Relaxed structures from a DFT study of Pd on Al's site in Al (Fm-3m)

They can include metastable forms and reference structures, such as a clean host or a free molecule. Learned potentials proposed many of the starting structures, and made any amorphous part.

A periodic cell (Al215Pd), relaxed in r2SCAN:
216
Lattice="0 11.9864 11.9864 11.9864 0 11.9864 11.9864 11.9864 0" pbc="T T T"
Pd 0 0 0
Al 1.979 1.979 0
Al 3.996 3.996 0
Al 5.993 5.993 0
Al 7.991 7.991 0
Al 10.008 10.008 0
Al 1.979 0 1.979
Al 0 1.979 1.979
Al 5.992 3.996 2
Al 3.996 5.992 2
Al 7.99 5.994 2
Al 5.994 7.99 2
Al 11.986 10.008 1.979
Al 10.008 11.986 1.979
Al 3.996 0 3.996
Al 5.992 2 3.996
Al 0 3.996 3.996
Al 3.993 3.993 3.993
Al 7.991 3.996 3.996
Al 2 5.992 3.996
Al 5.993 5.993 3.999
Al 9.987 5.994 3.996
Al 3.996 7.991 3.996
Al 7.993 7.993 3.993
Al 11.986 7.991 3.996
Al 5.994 9.987 3.996
Al 9.996 9.996 3.985
Al 13.977 9.996 3.985
Al 7.991 11.986 3.996
Al 11.986 11.986 4.012
Al 9.996 13.977 3.985
Al 13.977 13.977 3.985
Al 5.993 0 5.993
Al 3.996 2 5.992
Al 7.99 2 5.994
Al 2 3.996 5.992
Al 5.993 3.999 5.993
Al 9.987 3.996 5.994
Al 0 5.993 5.993
Al 3.999 5.993 5.993
Al 7.988 5.993 5.993
Al 11.986 5.993 5.993
Al 2 7.99 5.994
Al 5.993 7.988 5.993
Al 9.987 7.99 5.992
Al 3.996 9.987 5.994
Al 7.99 9.987 5.992
Al 11.986 9.987 5.995
Al 5.993 11.986 5.993
Al 9.987 11.986 5.995
Al 13.986 11.986 5.995
Al 11.986 13.986 5.995
Al 7.991 0 7.991
Al 5.994 2 7.99
Al 3.996 3.996 7.991
Al 7.993 3.993 7.993
Al 11.986 3.996 7.991
Al 2 5.994 7.99
Al 5.993 5.993 7.988
Al 9.987 5.992 7.99
Al 0 7.991 7.991
Al 3.993 7.993 7.993
Al 7.991 7.991 7.991
Al 11.986 7.989 7.989
Al 15.982 7.991 7.991
Al 5.992 9.987 7.99
Al 9.988 9.988 7.989
Al 13.985 9.988 7.989
Al 3.996 11.986 7.991
Al 7.989 11.986 7.989
Al 11.986 11.986 7.99
Al 15.984 11.986 7.989
Al 9.988 13.985 7.989
Al 13.985 13.985 7.989
Al 7.991 15.982 7.991
Al 11.986 15.984 7.989
Al 10.008 0 10.008
Al 11.986 1.979 10.008
Al 5.994 3.996 9.987
Al 9.996 3.985 9.996
Al 13.977 3.985 9.996
Al 3.996 5.994 9.987
Al 7.99 5.992 9.987
Al 11.986 5.995 9.987
Al 5.992 7.99 9.987
Al 9.988 7.989 9.988
Al 13.985 7.989 9.988
Al 0 10.008 10.008
Al 3.985 9.996 9.996
Al 7.989 9.988 9.988
Al 11.986 9.988 9.988
Al 15.984 9.988 9.988
Al 19.988 9.996 9.996
Al 1.979 11.986 10.008
Al 5.995 11.986 9.987
Al 9.988 11.986 9.988
Al 13.985 11.986 9.988
Al 17.978 11.986 9.987
Al 3.985 13.977 9.996
Al 7.989 13.985 9.988
Al 11.986 13.985 9.988
Al 15.984 13.985 9.988
Al 19.988 13.977 9.996
Al 9.988 15.984 9.988
Al 13.985 15.984 9.988
Al 11.986 17.978 9.987
Al 9.996 19.988 9.996
Al 13.977 19.988 9.996
Al 10.008 1.979 11.986
Al 7.991 3.996 11.986
Al 11.986 4.012 11.986
Al 5.993 5.993 11.986
Al 9.987 5.995 11.986
Al 13.986 5.995 11.986
Al 3.996 7.991 11.986
Al 7.989 7.989 11.986
Al 11.986 7.99 11.986
Al 15.984 7.989 11.986
Al 1.979 10.008 11.986
Al 5.995 9.987 11.986
Al 9.988 9.988 11.986
Al 13.985 9.988 11.986
Al 17.978 9.987 11.986
Al 4.012 11.986 11.986
Al 7.99 11.986 11.986
Al 11.986 11.986 11.986
Al 15.983 11.986 11.986
Al 19.961 11.986 11.986
Al 5.995 13.986 11.986
Al 9.988 13.985 11.986
Al 13.985 13.985 11.986
Al 17.978 13.986 11.986
Al 7.989 15.984 11.986
Al 11.986 15.983 11.986
Al 15.984 15.984 11.986
Al 9.987 17.978 11.986
Al 13.986 17.978 11.986
Al 11.986 19.961 11.986
Al 9.996 3.985 13.977
Al 13.977 3.985 13.977
Al 11.986 5.995 13.986
Al 9.988 7.989 13.985
Al 13.985 7.989 13.985
Al 3.985 9.996 13.977
Al 7.989 9.988 13.985
Al 11.986 9.988 13.985
Al 15.984 9.988 13.985
Al 19.988 9.996 13.977
Al 5.995 11.986 13.986
Al 9.988 11.986 13.985
Al 13.985 11.986 13.985
Al 17.978 11.986 13.986
Al 3.985 13.977 13.977
Al 7.989 13.985 13.985
Al 11.986 13.985 13.985
Al 15.984 13.985 13.985
Al 19.988 13.977 13.977
Al 9.988 15.984 13.985
Al 13.985 15.984 13.985
Al 17.981 15.982 13.986
Al 11.986 17.978 13.986
Al 15.982 17.981 13.986
Al 19.977 17.979 13.986
Al 9.996 19.988 13.977
Al 13.977 19.988 13.977
Al 17.979 19.977 13.986
Al 7.991 7.991 15.982
Al 11.986 7.989 15.984
Al 9.988 9.988 15.984
Al 13.985 9.988 15.984
Al 7.989 11.986 15.984
Al 11.986 11.986 15.983
Al 15.984 11.986 15.984
Al 9.988 13.985 15.984
Al 13.985 13.985 15.984
Al 17.981 13.986 15.982
Al 11.986 15.984 15.984
Al 15.982 15.982 15.982
Al 19.98 15.979 15.979
Al 13.986 17.981 15.982
Al 17.98 17.98 15.985
Al 21.973 17.979 15.982
Al 15.979 19.98 15.979
Al 17.979 21.973 15.982
Al 11.986 9.987 17.978
Al 9.987 11.986 17.978
Al 13.986 11.986 17.978
Al 11.986 13.986 17.978
Al 15.982 13.986 17.981
Al 19.977 13.986 17.979
Al 13.986 15.982 17.981
Al 17.98 15.985 17.98
Al 21.973 15.982 17.979
Al 15.985 17.98 17.98
Al 19.974 17.98 17.98
Al 13.986 19.977 17.979
Al 17.98 19.974 17.98
Al 21.973 19.977 17.981
Al 15.982 21.973 17.979
Al 19.977 21.973 17.981
Al 9.996 9.996 19.988
Al 13.977 9.996 19.988
Al 11.986 11.986 19.961
Al 9.996 13.977 19.988
Al 13.977 13.977 19.988
Al 17.979 13.986 19.977
Al 15.979 15.979 19.98
Al 13.986 17.979 19.977
Al 17.98 17.98 19.974
Al 21.973 17.981 19.977
Al 19.98 19.98 19.98
Al 17.981 21.973 19.977
Al 17.979 15.982 21.973
Al 15.982 17.979 21.973
Al 19.977 17.981 21.973
Al 17.981 19.977 21.973
